Relaxed structures: P-3m1 AgScSe2(0001) on P-3m1 La2O3(0001)

2 cells of AgScSe2(0001) on 2 of La2O3(0001), with [2-1-10] along [11-20]; the film is strained by +1.0% and +1.0% in the plane and −0.6% along its normal. The learned potential PET-MAD placed the film on the substrate, for up to three pairs of terminations. DFT then relaxed up to 6 Å on each side of the interface, with the rest of the substrate held and the rest of the film rigid, and the same atoms of each slab alone.

The interface (8 Ag, 12 La, 18 O, 8 Sc and 16 Se atoms), relaxed in r2SCAN+rVV10:
62
Lattice="3.9241 0 0 0 6.7967 0 0 0 57.6" pbc="T T F"
O 3.923 2.262 6.924
O 1.961 5.66 6.924
La 1.959 1.127 7.552
La 3.921 4.525 7.552
O 0.003 0.007 9.087
O 1.965 3.405 9.087
La 3.921 2.263 10.581
La 1.959 5.662 10.581
O 1.964 1.134 11.254
O 0.002 4.532 11.254
O 0 2.266 13.02
O 1.962 5.664 13.02
La 1.962 1.133 13.678
La 0 4.531 13.678
O 0 0 15.169
O 1.962 3.398 15.169
La 0 2.266 16.659
La 1.962 5.664 16.659
O 1.962 1.133 17.318
O 0 4.531 17.318
O 0 2.267 19.132
O 1.962 5.662 19.067
La 1.961 1.101 19.764
La 0 4.56 19.753
O 0.002 6.751 21.19
O 1.961 3.455 21.29
La 0 2.332 22.674
La 1.96 5.605 22.827
O 1.962 1.148 23.209
O 0 4.511 23.333
Ag 1.966 1.246 25.38
Se 1.963 5.721 26.64
Se 0.002 2.407 26.698
Sc 0.001 4.677 28.147
Sc 1.962 1.196 28.257
Se 1.963 3.508 29.687
Se 0.001 0.086 29.755
Ag 1.957 1.224 31.461
Ag 3.919 4.622 31.461
Se 3.919 2.357 33.209
Se 1.957 5.755 33.209
Sc 1.957 1.224 34.738
Sc 3.919 4.622 34.738
Se 3.919 0.091 36.267
Se 1.957 3.49 36.267
Ag 1.957 1.224 38.015
Ag 3.919 4.622 38.015
Se 3.919 2.357 39.763
Se 1.957 5.755 39.763
Sc 1.957 1.224 41.292
Sc 3.919 4.622 41.292
Se 3.919 0.091 42.821
Se 1.957 3.49 42.821
Ag 1.957 1.224 44.569
Ag 3.919 4.622 44.569
Se 1.957 5.756 46.282
Se 3.92 2.349 46.361
Sc 3.916 4.665 47.774
Sc 1.955 1.171 47.883
Se 3.918 0.126 49.362
Se 1.957 3.449 49.365
Ag 3.921 4.641 50.667

The slab of P-3m1 La2O3(0001) alone (12 La and 18 O atoms), relaxed in r2SCAN+rVV10:
30
Lattice="3.9241 0 0 0 6.7967 0 0 0 30.24" pbc="T T F"
O 3.923 2.262 6.873
O 1.961 5.66 6.873
La 1.959 1.127 7.501
La 3.921 4.525 7.501
O 0.003 0.007 9.036
O 1.965 3.405 9.036
La 3.921 2.263 10.53
La 1.959 5.662 10.53
O 1.964 1.134 11.203
O 0.002 4.532 11.203
O 0 2.266 12.969
O 1.962 5.664 12.969
La 1.962 1.133 13.627
La 0 4.531 13.627
O 0 0 15.118
O 1.962 3.398 15.118
La 0 2.266 16.608
La 1.962 5.664 16.608
O 1.962 1.133 17.267
O 0 4.531 17.267
O 0 2.266 19.052
O 1.962 5.664 19.052
La 1.962 1.133 19.712
La 0 4.531 19.712
O 0.001 0.001 21.2
O 1.963 3.399 21.2
La 3.924 2.267 22.709
La 1.962 5.665 22.709
O 1.962 1.135 23.319
O 0 4.533 23.319

The strained slab of P-3m1 AgScSe2(0001) alone (8 Ag, 8 Sc and 16 Se atoms), relaxed in r2SCAN+rVV10:
32
Lattice="3.9241 0 0 0 6.7967 0 0 0 38.4" pbc="T T F"
Ag 1.957 1.196 6.543
Se 3.919 2.393 7.853
Se 1.957 5.73 7.859
Sc 3.919 4.666 9.327
Sc 1.957 1.189 9.45
Se 3.919 0.087 10.944
Se 1.957 3.501 10.87
Ag 1.956 1.221 12.646
Ag 3.918 4.62 12.646
Se 3.918 2.354 14.394
Se 1.956 5.752 14.394
Sc 1.956 1.221 15.923
Sc 3.918 4.62 15.923
Se 3.918 0.088 17.452
Se 1.956 3.487 17.452
Ag 1.956 1.221 19.2
Ag 3.918 4.62 19.2
Se 3.918 2.354 20.948
Se 1.956 5.752 20.948
Sc 1.956 1.221 22.477
Sc 3.918 4.62 22.477
Se 3.918 0.088 24.006
Se 1.956 3.487 24.006
Ag 1.956 1.221 25.754
Ag 3.918 4.62 25.754
Se 3.919 2.346 27.546
Se 1.956 5.753 27.467
Sc 3.915 4.662 28.959
Sc 1.954 1.168 29.068
Se 3.917 0.123 30.547
Se 1.956 3.447 30.55
Ag 3.92 4.638 31.852
